Relaxed surfaces of BaWO4 (P21/c)

Miller indices refer to the conventional cell with roughly a = 7.6 Å, b = 7.3 Å, c = 15.0 Å, beta = 116.2°. A slab's termination, or an adsorbate's site, needn't be the most stable one. Unless it was free, the lattice is the bulk crystal's, which may come from another functional.

A (100) slab (16 Ba, 64 O and 16 W atoms), relaxed in r2SCAN+rVV10 with the first 40 atoms held:
96
Lattice="7.1093 0 0 0 14.7248 0 0 0 28.7712" pbc="T T F"
Ba 3.957 3.8 12.411
Ba 0.402 6.987 12.445
Ba 6.707 11.162 12.411
Ba 3.152 14.349 12.445
O 0.99 1.205 12.94
W 0.36 3.214 12.879
O 2.565 8.567 12.94
W 3.195 10.577 12.879
O 6.474 4.676 13.171
O 4.19 12.039 13.171
O 4.851 7.014 13.359
O 5.813 14.376 13.359
O 1.629 3.377 14.221
O 1.926 10.739 14.221
O 3.739 1.201 14.551
O 6.925 8.564 14.551
O 6.174 2.529 14.684
O 4.49 9.892 14.684
O 1.747 5.98 14.793
O 1.807 13.342 14.793
O 4.089 4.121 14.934
O 6.575 11.483 14.934
W 4.685 2.199 15.695
W 5.978 9.562 15.695
Ba 1.101 1.089 15.755
W 2.424 4.649 15.811
Ba 6.008 5.759 15.751
Ba 2.453 8.451 15.755
W 1.131 12.011 15.811
Ba 4.656 13.122 15.751
O 3.02 2.727 16.573
O 0.535 10.089 16.573
O 5.362 0.868 16.713
O 5.302 8.231 16.713
O 0.935 4.318 16.822
O 2.619 11.681 16.822
O 3.37 5.647 16.956
O 0.184 13.009 16.956
O 5.48 3.471 17.286
O 5.184 10.833 17.286
O 6.856 4.949 7.959
O 3.808 12.312 7.959
O 1.792 2.3 8.055
O 4.415 6.457 8.136
O 1.763 9.663 8.055
O 6.249 13.819 8.136
O 4.086 0.651 8.224
O 6.578 8.013 8.224
W 5.943 6.072 8.985
W 4.721 13.434 8.985
Ba 6.198 2.291 9.053
Ba 2.437 4.994 9.122
Ba 4.466 9.654 9.053
Ba 1.117 12.356 9.122
W 2.611 1.255 9.235
W 0.944 8.617 9.235
O 0.569 6.67 9.851
O 2.986 14.032 9.851
O 5.306 4.806 10.114
O 5.358 12.169 10.114
O 1.051 0.926 10.205
O 3.505 2.412 10.237
O 2.503 8.288 10.205
O 0.05 9.774 10.237
O 5.474 0.086 10.645
O 5.19 7.448 10.645
O 1.303 3.771 11.492
O 2.252 11.134 11.492
O 2.928 6.102 11.654
O 0.626 13.465 11.654
O 6.134 2.225 11.904
O 4.53 9.587 11.904
W 6.749 0.207 11.97
W 3.915 7.569 11.97
O 1.182 7.297 17.858
O 2.373 14.66 17.858
O 0.598 2.117 18.374
O 2.957 9.479 18.374
W 6.709 3.603 18.642
O 6.246 5.569 18.623
W 3.955 10.965 18.642
O 4.418 12.932 18.623
Ba 3.111 2.803 19.115
Ba 0.444 10.165 19.115
Ba 6.272 0.027 19.166
Ba 4.392 7.39 19.166
W 0.787 6.473 19.361
W 2.768 13.835 19.361
O 1.073 4.484 19.569
O 2.482 11.846 19.569
O 5.676 2.988 19.936
O 4.988 10.351 19.936
O 3.802 0.305 20.204
O 6.862 7.668 20.204
O 2.305 6.59 20.297
O 1.25 13.953 20.297

A (010) slab (16 Ba, 64 O and 16 W atoms), relaxed in r2SCAN+rVV10:
96
Lattice="7.4802 0 0 0.7401 13.0917 0 0 0 31.7023" pbc="T T F"
O 3.567 8.464 8.368
O 1.324 0.451 8.845
O 3.356 2.308 9.032
Ba 2.049 11.019 9.112
O 1.402 6.906 9.409
O 4.324 12.324 9.48
W 3.034 7.599 9.781
O 6.784 11.062 9.811
W 2.612 1.024 9.943
O 3.709 5.715 9.882
Ba 1.566 4.427 10.03
O 6.346 5.304 10.657
O 2.272 8.975 10.72
W 5.61 11.938 10.85
Ba 7.025 8.48 11.003
O 1.651 2.064 11.094
O 4.51 7.601 11.103
O 4.079 0.689 11.306
O 2.149 12.475 11.394
W 4.838 5.575 11.528
Ba 6.434 2.102 11.676
O 4.837 10.684 11.794
O 6.894 12.577 12.038
O 4.403 3.894 12.056
O 2.705 6.003 12.342
O 0.786 10.34 12.645
O 0.591 4.258 12.659
W 1.374 11.989 12.959
O 5.49 6.185 13.12
O 0.621 7.26 13.11
Ba 3.102 8.746 13.154
O 0.485 0.944 13.482
Ba 2.851 1.888 13.51
O 5.851 8.778 13.508
W 1.498 5.44 13.61
O 2.864 11.59 13.893
O 5.479 1.539 14.18
W 6.798 7.633 14.499
O 2.498 4.311 14.586
Ba 5.511 11.162 14.557
O 7.81 12.153 14.658
O 7.655 5.794 14.995
O 2.727 6.928 15.057
W 6.912 1.055 15.161
Ba 5.213 4.449 15.162
O 7.728 8.766 15.476
O 5.518 7.128 15.73
O 7.305 2.705 15.811
O 3.935 9.251 15.892
O 1.408 0.582 15.972
O 3.618 2.22 16.226
W 3.542 7.601 16.541
Ba 1.843 10.995 16.541
O 6.097 0.382 16.645
O 4.285 12.34 16.707
O 3.7 5.607 17.044
Ba 1.401 4.616 17.145
O 6.608 10.857 17.117
W 2.688 1.088 17.203
O 2.109 8.085 17.522
O 6.234 5.044 17.809
W 5.608 11.986 18.092
O 1.741 2.232 18.194
O 4.595 7.49 18.22
Ba 6.961 8.434 18.193
Ba 6.472 2.2 18.548
O 3.991 0.714 18.592
O 2.12 12.73 18.582
W 4.744 5.443 18.743
O 4.702 10.804 19.043
O 4.156 3.794 19.058
O 6.815 12.549 19.361
O 1.033 10.439 19.647
O 2.784 6.031 19.665
O 0.727 4.138 19.909
Ba 3.064 8.648 20.026
W 1.468 12.121 20.174
O 5.519 5.929 20.308
O 0.709 7.234 20.396
O 0.4 1.055 20.599
O 5.761 8.61 20.609
Ba 2.914 1.934 20.699
W 1.5 5.392 20.852
O 5.642 2.429 20.982
O 2.976 11.85 21.045
Ba 5.676 10.973 21.673
W 6.722 7.57 21.76
O 7.819 12.26 21.82
W 6.404 1.054 21.921
O 2.674 4.516 21.891
O 7.694 5.779 22.222
O 4.772 0.36 22.294
Ba 5.419 4.473 22.59
O 7.466 8.853 22.67
O 5.434 6.997 22.858
O 6.937 1.918 23.335

A (001) slab (8 Ba, 32 O and 8 W atoms), relaxed in r2SCAN+rVV10 with the first 20 atoms held:
48
Lattice="7.1093 0 0 0 7.4802 0 0 0 27.7689" pbc="T T F"
O 2.565 7.333 11.297
O 0.535 3.78 11.606
W 5.978 2.758 11.674
W 3.914 6.022 11.741
O 6.925 1.283 12.037
Ba 0.402 6.17 12.476
Ba 2.453 2.303 12.689
O 2.919 5.093 12.907
O 4.851 6.995 12.87
O 5.302 3.054 13.323
O 1.747 0.317 14.446
O 1.296 3.855 14.899
O 6.474 5.757 14.862
Ba 6.008 1.067 15.08
Ba 3.957 4.68 15.293
O 3.37 2.087 15.732
W 0.36 4.828 16.028
W 2.424 0.612 16.095
O 4.089 7.071 16.163
O 6.12 3.517 16.472
O 1.708 3.778 7.93
O 4.326 1.547 8.243
O 2.244 7.256 8.356
Ba 4.474 4.236 8.681
Ba 6.854 0.543 8.872
W 3.252 0.731 9.423
O 0.085 5.523 9.368
O 6.574 2.943 9.602
W 1.081 4.054 9.55
O 2 2.012 9.907
O 4.561 6.86 9.91
O 2.608 4.751 10.316
O 4.499 2.03 10.882
O 5.164 4.725 11.273
O 1.609 6.125 16.496
O 0.945 1.34 16.887
O 6.162 6.099 17.452
O 5.555 1.358 17.862
O 1.006 3.99 17.859
O 3.019 0.428 18.167
W 4.635 6.796 18.219
W 6.807 2.639 18.346
O 3.64 5.328 18.401
Ba 3.3 2.827 18.897
Ba 0.92 6.614 19.088
O 5.798 3.594 19.413
O 0.771 1.823 19.526
O 5.262 7.072 19.839

A (10-1) slab (16 Ba, 64 O and 16 W atoms), relaxed in r2SCAN+rVV10:
96
Lattice="7.1093 0 0 0 13.1126 0 0 0 31.1045" pbc="T T F"
O 6.783 8.143 7.542
O 6.331 0.565 8.128
O 1.224 2.48 8.481
O 2.059 9.552 8.657
W 0.926 8.175 8.779
Ba 3.745 1.744 8.94
O 1.91 6.703 8.984
Ba 4.565 8.554 9.301
W 0.164 1.366 9.373
O 3.866 12.018 9.557
O 5.33 5.875 9.691
O 3.145 4.183 9.89
O 6.193 2.547 10.175
O 1.565 0.572 10.341
O 7.076 8.489 10.255
Ba 0.606 4.742 10.474
O 6.21 12.984 10.718
Ba 1.072 11.121 10.78
W 4.119 5.282 10.898
W 4.656 12.102 11.126
O 5.261 10.41 11.253
O 3.984 1.067 11.392
O 4.532 7.228 11.654
O 4.969 4.202 11.964
O 2.6 5.82 11.995
O 2.216 8.732 11.971
O 1.609 2.643 12.193
O 3.021 12.093 12.161
W 2.377 1.03 12.443
Ba 6.674 8.322 12.893
Ba 5.982 1.942 12.966
W 3.16 7.614 12.965
O 0.923 0.169 13.154
O 5.428 12.302 13.233
O 6.958 5.22 13.323
O 0.63 10.677 13.45
O 3.312 1.358 13.928
O 4.139 8.775 13.924
O 4.477 6.159 14.198
O 1.908 7.099 14.204
Ba 2.46 4.333 14.336
W 6.733 11.801 14.434
Ba 3.151 11.111 14.542
W 6.006 5.351 14.819
O 5.362 3.677 15.01
O 6.563 7.375 15.24
O 6.115 0.468 15.368
O 5.825 10.625 15.377
O 1.284 2.065 15.728
O 0.994 12.222 15.736
O 0.546 5.315 15.865
O 1.748 9.013 16.094
W 1.104 7.339 16.285
Ba 3.958 1.58 16.563
W 0.377 0.889 16.67
Ba 4.649 8.357 16.769
O 5.202 5.592 16.901
O 2.632 6.532 16.906
O 2.97 3.916 17.181
O 3.797 11.332 17.176
O 6.48 2.013 17.654
O 0.151 7.47 17.781
O 1.682 0.388 17.871
O 6.186 12.521 17.951
W 3.95 5.076 18.139
Ba 1.127 10.748 18.138
Ba 0.435 4.369 18.212
W 4.733 11.66 18.662
O 4.088 0.598 18.944
O 5.5 10.047 18.911
O 4.893 3.959 19.133
O 4.509 6.87 19.11
O 2.141 8.488 19.14
O 2.577 5.463 19.451
O 3.125 11.623 19.713
O 1.848 2.28 19.852
W 2.453 0.588 19.979
W 2.99 7.409 20.206
Ba 6.037 1.569 20.325
O 0.9 12.819 20.387
Ba 6.504 7.949 20.63
O 0.033 4.201 20.85
O 5.544 12.118 20.763
O 0.916 10.144 20.929
O 3.964 8.507 21.214
O 1.78 6.815 21.413
O 3.243 0.673 21.547
W 6.945 11.324 21.732
Ba 2.544 4.137 21.803
O 5.199 5.988 22.12
Ba 3.364 10.946 22.165
W 6.183 4.515 22.326
O 5.051 3.139 22.448
O 5.886 10.21 22.624
O 0.778 12.125 22.977
O 0.326 4.547 23.562

A (001) slab (16 Ba, 64 O and 16 W atoms), relaxed in r2SCAN+rVV10 with the first 52 atoms held:
96
Lattice="7.1093 0 0 0 7.4802 0 0 0 40.8606" pbc="T T F"
O 2.919 5.093 12.907
O 5.302 3.054 13.323
O 1.747 0.317 14.446
O 1.296 3.855 14.899
O 6.474 5.757 14.862
Ba 6.008 1.067 15.08
Ba 3.957 4.68 15.293
O 3.37 2.087 15.732
W 0.36 4.828 16.028
W 2.424 0.612 16.095
O 4.089 7.071 16.163
O 6.12 3.517 16.472
O 1.629 6.096 16.498
O 0.935 1.36 16.851
O 6.174 6.12 17.463
O 5.48 1.384 17.817
O 0.99 3.963 17.843
O 3.02 0.409 18.152
W 4.685 6.868 18.22
W 6.75 2.652 18.287
O 3.739 5.394 18.583
Ba 3.152 2.8 19.021
Ba 1.101 6.413 19.235
O 5.813 3.625 19.416
O 0.635 1.723 19.453
O 5.362 7.164 19.869
O 1.807 4.427 20.992
O 2.258 0.485 21.445
O 4.19 2.387 21.408
Ba 4.656 5.177 21.626
Ba 6.707 1.31 21.839
O 0.184 6.197 22.277
W 3.195 1.458 22.574
W 1.131 4.723 22.641
O 6.575 3.701 22.708
O 4.544 0.147 23.018
O 1.926 2.726 23.043
O 2.619 5.47 23.397
O 4.49 2.75 24.009
O 2.565 0.593 24.389
O 5.184 5.494 24.363
O 0.535 4.52 24.698
W 5.978 3.498 24.766
W 3.914 6.762 24.832
O 6.925 2.023 25.129
Ba 0.402 6.91 25.567
Ba 2.453 3.043 25.781
O 4.851 0.255 25.962
O 2.919 5.833 25.999
O 5.302 3.794 26.415
O 1.747 1.057 27.538
O 6.474 6.498 27.954
O 1.715 3.86 7.925
O 4.358 1.582 8.212
O 2.27 7.293 8.322
Ba 4.497 4.27 8.691
Ba 6.882 0.568 8.906
W 3.284 0.764 9.387
O 0.123 5.56 9.44
O 6.597 2.984 9.599
W 1.102 4.075 9.555
O 2.016 2.043 9.875
O 4.573 6.89 9.887
O 2.627 4.753 10.34
O 4.503 2.084 10.851
O 2.58 7.352 11.249
O 5.17 4.764 11.281
W 5.989 2.782 11.68
O 0.525 3.768 11.659
W 3.891 6.046 11.734
O 6.904 1.264 11.957
Ba 0.396 6.17 12.48
Ba 2.468 2.29 12.652
O 4.831 7.024 12.862
O 1.276 4.566 27.999
Ba 6.023 1.821 28.209
Ba 3.951 5.421 28.381
O 3.349 2.847 28.903
W 0.336 5.545 29.126
O 4.08 0.343 29.201
W 2.434 1.328 29.181
O 6.134 4.238 29.611
O 1.615 6.827 29.58
O 0.948 2.026 30.009
O 6.182 6.837 30.521
O 5.571 2.067 30.986
O 1.018 4.701 30.974
W 4.657 0.035 31.305
O 3.043 1.126 31.261
O 3.678 6.03 31.421
W 6.838 3.346 31.473
Ba 3.327 3.542 31.955
Ba 0.943 7.321 32.17
O 5.825 4.297 32.539
O 0.803 2.528 32.648
O 5.269 0.25 32.935

A (100) slab (24 Ba, 96 O and 24 W atoms), relaxed in r2SCAN+rVV10 with the first 58 atoms held:
144
Lattice="7.1093 0 0 0 14.7248 0 0 0 35.4218" pbc="T T F"
O 1.629 3.377 14.221
O 1.926 10.739 14.221
O 3.739 1.201 14.551
O 6.925 8.564 14.551
O 6.174 2.529 14.684
O 4.49 9.892 14.684
O 1.747 5.98 14.793
O 1.807 13.342 14.793
O 4.089 4.121 14.934
O 6.575 11.483 14.934
W 4.685 2.199 15.695
W 5.978 9.562 15.695
Ba 1.101 1.089 15.755
W 2.424 4.649 15.811
Ba 6.008 5.759 15.751
Ba 2.453 8.451 15.755
W 1.131 12.011 15.811
Ba 4.656 13.122 15.751
O 3.02 2.727 16.573
O 0.535 10.089 16.573
O 5.362 0.868 16.713
O 5.302 8.231 16.713
O 0.935 4.318 16.822
O 2.619 11.681 16.822
O 3.37 5.647 16.956
O 0.184 13.009 16.956
O 5.48 3.471 17.286
O 5.184 10.833 17.286
O 1.296 7.197 18.147
O 2.258 14.559 18.147
O 0.635 2.172 18.336
O 2.919 9.534 18.336
W 6.75 3.634 18.628
O 6.12 5.643 18.566
W 3.914 10.996 18.628
O 4.544 13.006 18.566
Ba 3.152 3.048 19.096
Ba 3.957 7.224 19.061
Ba 0.402 10.411 19.096
Ba 6.707 14.586 19.061
W 0.36 6.638 19.529
W 3.195 14 19.529
O 0.99 4.629 19.59
O 2.565 11.991 19.59
O 4.19 0.738 19.821
O 6.474 8.1 19.821
O 5.813 3.075 20.01
O 4.851 10.438 20.01
O 1.629 6.801 20.871
O 1.926 14.163 20.871
O 3.739 4.625 21.201
O 6.925 11.988 21.201
O 6.174 5.953 21.335
O 4.49 13.316 21.335
O 1.807 2.041 21.444
O 1.747 9.404 21.444
O 6.575 0.183 21.584
O 4.089 7.545 21.584
O 6.871 5.026 7.916
O 3.793 12.388 7.916
O 1.806 2.368 8.043
O 1.748 9.73 8.043
O 4.415 6.497 8.102
O 6.249 13.859 8.102
O 4.1 0.725 8.213
O 6.564 8.088 8.213
W 5.955 6.144 8.944
W 4.709 13.507 8.944
Ba 6.205 2.368 9.035
Ba 4.459 9.73 9.035
Ba 2.436 5.042 9.083
Ba 1.118 12.404 9.083
W 2.622 1.329 9.232
W 0.933 8.691 9.232
O 0.583 6.742 9.818
O 2.972 14.105 9.818
O 5.358 4.88 10.099
O 5.306 12.242 10.099
O 1.057 1.015 10.2
O 3.518 2.49 10.228
O 2.497 8.378 10.2
O 0.036 9.853 10.228
O 5.478 0.154 10.594
O 5.186 7.517 10.594
O 1.334 3.814 11.492
O 2.22 11.177 11.492
O 2.919 6.155 11.572
O 0.636 13.517 11.572
W 6.753 0.252 11.917
O 6.149 2.267 11.881
W 3.91 7.614 11.917
O 4.515 9.63 11.881
Ba 4.025 3.92 12.41
Ba 0.409 6.967 12.419
Ba 6.639 11.282 12.41
Ba 3.146 14.33 12.419
O 0.982 1.22 12.942
W 0.392 3.226 12.864
O 2.573 8.582 12.942
W 3.162 10.588 12.864
O 6.512 4.689 13.19
O 4.152 12.052 13.19
O 4.843 6.995 13.282
O 5.821 14.357 13.282
W 4.674 5.643 22.329
W 5.99 13.005 22.329
Ba 4.613 1.84 22.39
Ba 1.083 4.514 22.405
Ba 6.051 9.202 22.39
Ba 2.471 11.876 22.405
W 1.104 0.743 22.491
W 2.45 8.106 22.491
O 3.035 6.18 23.265
O 0.52 13.542 23.265
O 5.301 4.322 23.404
O 5.363 11.684 23.404
O 2.592 0.376 23.48
O 0.963 7.739 23.48
O 0.167 1.778 23.611
O 3.388 9.14 23.611
O 5.507 6.928 23.833
O 5.157 14.291 23.833
O 2.369 3.375 24.553
O 1.186 10.737 24.553
O 0.549 5.522 24.992
O 3.006 12.884 24.992
O 4.406 1.625 25.237
W 6.671 7.02 25.242
O 6.258 8.988 25.237
W 3.993 14.382 25.242
Ba 6.243 3.435 25.817
Ba 3.037 6.126 25.796
Ba 4.421 10.798 25.817
Ba 0.518 13.488 25.796
W 2.747 2.484 26.028
W 0.807 9.847 26.028
O 2.519 0.494 26.225
O 1.036 7.857 26.225
O 5.603 6.399 26.507
O 5.061 13.761 26.507
O 1.211 2.572 26.937
O 3.772 3.646 26.921
O 2.343 9.935 26.937
O 6.892 11.008 26.921

A (010) slab (24 Ba, 96 O and 24 W atoms), relaxed in r2SCAN+rVV10:
144
Lattice="7.4802 0 0 0.7401 13.0917 0 0 0 38.8116" pbc="T T F"
O 3.563 8.488 8.384
O 1.287 0.471 8.863
O 3.326 2.323 9.019
Ba 2.026 11.033 9.137
O 1.386 6.917 9.39
O 4.294 12.342 9.476
W 3.014 7.609 9.783
O 6.767 11.089 9.811
W 2.59 1.045 9.942
O 3.692 5.725 9.878
Ba 1.541 4.442 10.027
O 6.331 5.348 10.647
O 2.238 8.974 10.728
W 5.579 11.948 10.845
Ba 6.996 8.476 10.983
O 1.649 2.085 11.107
O 4.475 7.606 11.12
O 4.061 0.699 11.299
O 2.099 12.502 11.412
W 4.821 5.578 11.526
Ba 6.432 2.095 11.684
O 4.792 10.683 11.764
O 4.412 3.889 12.041
O 6.84 12.568 12.072
O 2.686 5.965 12.332
O 0.548 4.251 12.647
O 0.754 10.348 12.655
W 1.338 11.997 12.978
O 5.473 6.183 13.122
O 0.602 7.237 13.08
Ba 3.051 8.725 13.168
O 0.463 0.967 13.507
Ba 2.853 1.849 13.523
O 5.82 8.77 13.488
W 1.48 5.406 13.604
O 2.839 11.598 13.894
O 5.475 1.577 14.206
W 6.78 7.621 14.463
Ba 5.497 11.165 14.488
O 2.454 4.253 14.573
O 7.789 12.177 14.673
O 7.641 5.788 14.981
O 2.774 6.825 15.036
W 6.907 1.095 15.193
Ba 5.187 4.442 15.166
O 7.746 8.751 15.411
O 5.522 7.136 15.731
O 7.264 2.736 15.872
O 3.839 9.22 15.89
O 1.398 0.643 15.985
O 3.628 2.258 16.263
W 3.519 7.559 16.534
Ba 1.837 11.015 16.525
O 4.284 12.4 16.626
O 6.097 0.397 16.67
O 6.542 10.834 16.987
O 3.732 5.521 17.116
W 2.684 1.128 17.224
Ba 1.336 4.674 17.16
O 2.041 7.912 17.476
O 6.228 5.079 17.824
W 5.601 11.988 17.991
Ba 6.93 8.441 18.066
O 1.76 2.292 18.228
O 4.561 7.512 18.192
O 2.159 12.77 18.55
O 4.001 0.707 18.586
Ba 6.455 2.098 18.725
W 4.768 5.474 18.781
O 4.658 10.844 18.94
O 6.893 12.457 19.226
O 1.086 10.376 19.343
O 4.456 3.83 19.469
O 2.783 5.911 19.585
O 0.547 4.298 19.872
W 1.398 12.02 20.031
Ba 3.085 8.644 20.087
O 0.631 7.253 20.225
O 5.529 6.224 20.262
O 0.451 0.966 20.619
O 5.87 8.838 20.584
Ba 2.82 1.896 20.746
W 1.491 5.442 20.821
O 2.857 11.625 20.988
O 5.411 1.366 21.336
W 6.794 7.674 21.587
Ba 5.447 11.22 21.651
O 7.842 12.067 21.696
O 2.431 4.288 21.825
O 2.727 6.943 22.142
O 7.654 5.854 22.186
W 6.889 1.013 22.278
Ba 5.208 4.469 22.286
O 7.738 8.804 22.549
O 5.508 7.189 22.826
O 7.209 2.674 22.921
O 3.894 9.282 22.94
O 1.412 0.59 23.081
O 3.636 2.205 23.401
W 3.537 7.64 23.618
Ba 1.817 10.988 23.645
O 6.144 0.279 23.776
O 4.271 12.333 23.831
O 3.679 5.631 24.139
O 6.565 10.798 24.238
W 2.67 1.075 24.349
Ba 1.387 4.619 24.323
O 2.105 8.123 24.606
O 6.209 5.052 24.918
W 5.59 11.952 25.208
O 1.71 2.224 25.324
O 4.573 7.513 25.304
Ba 6.963 8.395 25.288
Ba 6.421 2.179 25.644
O 3.972 0.691 25.731
O 2.103 12.729 25.689
W 4.708 5.451 25.834
O 4.124 3.802 26.156
O 4.658 10.797 26.165
O 6.796 12.511 26.479
O 2.73 6.022 26.74
O 1.042 10.435 26.771
O 0.682 4.137 27.048
Ba 3.062 8.641 27.127
W 1.451 12.124 27.285
O 5.469 5.956 27.4
O 0.691 7.245 27.512
O 0.365 1.06 27.692
O 5.759 8.631 27.704
Ba 2.886 1.93 27.828
W 1.469 5.402 27.966
O 5.608 2.428 28.083
O 2.961 11.893 28.165
Ba 5.651 10.988 28.785
W 6.7 7.591 28.87
O 7.802 12.271 28.934
W 6.385 1.063 29.028
O 2.657 4.543 29
O 7.664 5.796 29.336
O 4.756 0.371 29.421
Ba 5.396 4.487 29.674
O 7.436 8.869 29.792
O 5.397 7.017 29.948
O 6.933 1.942 30.427

A (11-1) slab (24 Ba, 96 O and 24 W atoms), relaxed in r2SCAN+rVV10:
144
Lattice="10.3197 0 0 0.5365 13.1016 0 0 0 31.7887" pbc="T T F"
O 1.897 0.416 7.985
O 4.101 6.537 8.161
Ba 1.228 4.814 8.702
O 7.084 8.466 8.731
Ba 1.992 11.027 8.743
O 1.741 7.763 8.975
O 3.535 2.464 9.069
O 3.975 9.28 9.188
O 9.573 11.069 9.221
Ba 6.134 10.949 9.296
O 6.139 1.594 9.424
W 2.298 1.282 9.492
W 3.452 7.557 9.458
O 0.955 2.462 9.701
Ba 5.407 4.399 9.778
O 9.165 4.569 9.759
O 3.931 12.51 9.832
O 3.062 5.43 10.204
O 0.926 12.923 10.222
O 9.023 7.384 10.334
W 7.16 7.799 10.346
O 5.377 7.265 10.455
W 9.579 12.273 10.534
O 8.526 1.079 10.592
O 7.647 12.285 10.806
W 6.616 1.245 11.06
W 9.214 5.547 11.222
O 0.699 5.95 11.216
O 7.307 5.959 11.263
O 2.939 7.562 11.38
O 7.147 9.22 11.395
O 2.473 0.996 11.452
Ba 0.565 8.673 11.73
O 2.452 11.117 11.722
O 5.105 0.501 11.772
O 6.4 2.909 11.759
O 5.158 11.014 11.758
W 3.837 12.245 11.756
W 2.693 5.591 12.091
O 9.889 11.397 12.068
Ba 10.347 2.048 12.175
O 4.398 5.209 12.44
O 1.963 3.989 12.516
O 9.148 4.351 12.554
Ba 4.683 8.675 12.895
O 7.618 0.855 13.067
O 9.26 6.973 13.065
Ba 7.445 11.264 13.346
Ba 3.959 2.304 13.379
O 2.175 6.467 13.622
O 3.819 12.685 13.557
Ba 6.691 4.907 13.737
O 2.199 9.079 13.941
O 7.007 8.12 14.174
O 9.385 9.471 14.248
Ba 1.169 11.482 14.313
O 1.334 1.625 14.53
W 8.725 7.838 14.595
W 7.662 1.409 14.821
O 9.015 2.531 14.783
O 6.299 2.578 14.898
Ba 0.553 4.718 14.921
O 4.999 10.67 14.913
O 6.283 13.095 14.928
O 4.241 4.561 15.148
O 9.168 12.675 15.056
O 8.499 5.81 15.298
O 4.081 7.521 15.306
O 0.405 7.481 15.42
W 2.193 7.949 15.35
W 4.738 12.349 15.542
O 3.643 1.299 15.786
O 2.84 12.404 16.003
W 1.745 1.355 16.247
W 4.29 5.755 16.438
O 6.078 6.223 16.369
O 2.401 6.182 16.483
O 8.303 7.894 16.491
O 2.242 9.143 16.641
O 7.635 1.028 16.732
O 0.2 0.608 16.86
O 1.484 3.033 16.876
Ba 5.929 8.985 16.868
O 10.504 11.125 16.891
O 7.788 11.173 17.006
W 9.14 12.294 16.968
W 8.078 5.865 17.193
O 5.149 12.078 17.258
Ba 5.314 2.221 17.476
O 7.417 4.232 17.54
O 9.795 5.583 17.614
O 4.284 4.624 17.848
Ba 10.111 8.796 18.052
O 2.664 1.018 18.232
O 4.308 7.236 18.167
Ba 9.358 2.439 18.443
Ba 2.524 11.4 18.409
O 7.542 6.731 18.723
O 9.185 12.849 18.722
Ba 1.799 5.029 18.893
O 7.655 9.352 19.235
O 2.084 8.494 19.349
O 4.52 9.714 19.272
Ba 6.456 11.656 19.613
O 6.913 2.306 19.721
W 3.79 8.112 19.697
O 0.841 0.101 20.017
W 2.646 1.458 20.032
O 1.325 2.69 20.03
O 10.402 10.794 20.03
O 4.031 2.587 20.066
Ba 5.918 5.031 20.059
O 4.01 12.708 20.337
O 9.655 4.483 20.394
O 3.544 6.141 20.409
O 9.495 7.744 20.526
O 5.784 7.754 20.572
W 7.589 8.156 20.567
W 10.187 12.458 20.729
O 9.155 1.418 20.983
O 8.276 12.624 21.196
W 7.224 1.43 21.254
O 1.106 6.438 21.334
W 9.642 5.905 21.442
O 7.78 6.32 21.454
O 5.557 0.781 21.567
O 3.421 8.273 21.585
O 2.552 1.194 21.957
O 7.637 9.134 22.03
Ba 1.076 9.304 22.01
O 5.528 11.241 22.088
W 3.031 6.146 22.331
W 4.185 12.421 22.297
O 10.664 12.109 22.365
Ba 0.349 2.754 22.493
O 7.229 2.634 22.568
O 2.508 4.423 22.601
O 2.948 11.24 22.72
O 4.742 5.94 22.814
Ba 4.491 2.677 23.046
O 9.719 5.237 23.058
Ba 5.255 8.889 23.087
O 2.382 7.167 23.628
O 4.049 0.185 23.804
